Relaxed structures from a DFT study of 4H-SiC (P63mc) with P on 2.78% of the C sites (1.3×10²¹ cm⁻³); periodic array of neutral dopants, site beside 4 Si (hexagonal), at the undoped r2SCAN lattice

They can include metastable forms, forms that only their symmetry keeps from distorting, and reference structures, such as a clean host or a free molecule. Many lattices were held, and may come from another functional.

A doped cell (35 C, 1 P and 36 Si atoms), relaxed in r2SCAN on the undoped crystal's lattice:
72
Lattice="9.2335 0 0 -4.6167 7.9964 0 0 0 10.0772" pbc="T T T"
Si 4.617 2.665 0.01
Si 0 5.331 0.001
P 0 0 1.867
C 3.109 0.006 1.885
C 6.124 0.006 1.885
C 1.56 2.69 1.885
C 4.617 2.665 1.897
C 7.674 2.69 1.885
C 0 5.331 1.888
C 3.067 5.301 1.885
C 6.166 5.301 1.885
Si 3.083 1.78 2.53
Si 6.151 1.78 2.53
Si -1.539 4.442 2.518
Si 1.539 4.442 2.518
Si 4.617 4.437 2.53
Si 0 7.108 2.518
Si 0 2.002 2.603
Si -2.883 6.995 2.603
Si 2.883 6.995 2.603
C 3.076 1.776 4.422
C 6.157 1.776 4.422
C -1.539 4.443 4.411
C 1.539 4.443 4.411
C 4.617 4.444 4.422
C 0 7.108 4.411
C 0 1.805 4.454
C -3.053 7.094 4.454
C 3.053 7.094 4.454
Si 0 0 5.028
Si 4.617 2.665 5.046
Si 0 5.331 5.039
Si 3.095 0.003 5.057
Si 6.139 0.003 5.057
Si 1.55 2.678 5.057
Si 7.683 2.678 5.057
Si 3.072 5.315 5.057
Si 6.161 5.315 5.057
C 0 0 6.92
C -1.543 2.676 6.929
C 1.543 2.676 6.929
C 4.617 2.665 6.933
C -3.071 5.322 6.929
C 0 5.331 6.926
C 3.071 5.322 6.929
C -1.527 7.995 6.929
C 1.527 7.995 6.929
Si 1.559 0.9 7.521
Si 7.674 0.9 7.521
Si 4.617 6.196 7.521
Si 4.617 0.892 7.567
Si 0 3.557 7.558
Si 3.081 3.552 7.567
Si 6.152 3.552 7.567
Si -1.536 6.218 7.558
Si 1.536 6.218 7.558
C 1.565 0.904 9.405
C 7.668 0.904 9.405
C 4.617 6.189 9.405
C 4.617 0.891 9.457
C 0 3.555 9.452
C 3.08 3.553 9.457
C 6.154 3.553 9.457
C -1.538 6.219 9.452
C 1.538 6.219 9.452
Si 0 0 9.799
Si -1.539 2.672 10.07
Si 1.539 2.672 10.07
Si -3.073 5.328 10.07
Si 3.073 5.328 10.07
Si -1.534 7.993 10.07
Si 1.534 7.993 10.07

A doped cell (35 C, 1 P and 36 Si atoms), relaxed in r2SCAN on the undoped crystal's lattice:
72
Lattice="9.2335 0 0 -4.6167 7.9964 0 0 0 10.0772" pbc="T T T"
Si 3.078 0 0.004
Si 1.539 2.666 0.004
Si 4.617 2.666 0.004
C 0.025 0.015 1.838
C 6.13 0.015 1.838
C 3.078 5.302 1.837
C 3.078 0.002 1.887
C -1.539 2.665 1.891
C 1.54 2.666 1.887
C 4.615 2.665 1.887
C -3.078 5.332 1.891
C 0 5.332 1.891
Si 3.078 7.108 2.258
Si 0.003 1.78 2.508
Si 3.078 1.778 2.516
Si 6.152 1.78 2.508
Si -1.539 4.443 2.52
Si 1.538 4.439 2.508
Si 4.618 4.439 2.507
Si -3.074 7.109 2.508
Si -0.004 7.11 2.508
C 0.013 1.807 4.408
C 3.078 1.778 4.412
C 6.142 1.807 4.408
C -1.539 4.443 4.412
C 1.52 4.416 4.408
C 4.635 4.417 4.407
C -3.046 7.106 4.408
C -0.032 7.106 4.408
P 3.078 7.108 4.409
Si 3.078 0.004 5.042
Si -1.539 2.672 5.043
Si 1.541 2.664 5.042
Si 4.614 2.665 5.042
Si -3.072 5.328 5.043
Si -0.005 5.328 5.043
Si 0.199 0.116 5.129
Si 5.956 0.116 5.129
Si 3.078 5.101 5.129
C 3.077 0.001 6.929
C -1.539 2.669 6.925
C 1.539 2.666 6.929
C 4.617 2.666 6.929
C -3.076 5.33 6.925
C -0.002 5.33 6.925
C 0.022 0.014 6.97
C 6.133 0.014 6.97
C 3.078 5.306 6.97
Si 1.56 0.901 7.581
Si 4.595 0.901 7.58
Si 7.694 0.901 7.558
Si 3.078 3.531 7.58
Si 0 3.554 7.559
Si 6.155 3.555 7.559
Si -1.539 6.22 7.559
Si 1.528 6.214 7.558
Si 4.627 6.214 7.558
C 7.694 0.893 9.444
C 1.535 6.218 9.444
C 4.62 6.218 9.443
C 1.554 0.898 9.453
C 4.601 0.898 9.453
C 3.078 3.537 9.453
C 0.001 3.554 9.453
C 6.155 3.554 9.453
C -1.539 6.221 9.453
Si 0.016 0.01 10.037
Si 6.139 0.01 10.037
Si 3.078 5.313 10.037
Si -1.539 2.667 10.076
Si -3.077 5.331 10.075
Si -0.001 5.331 10.075
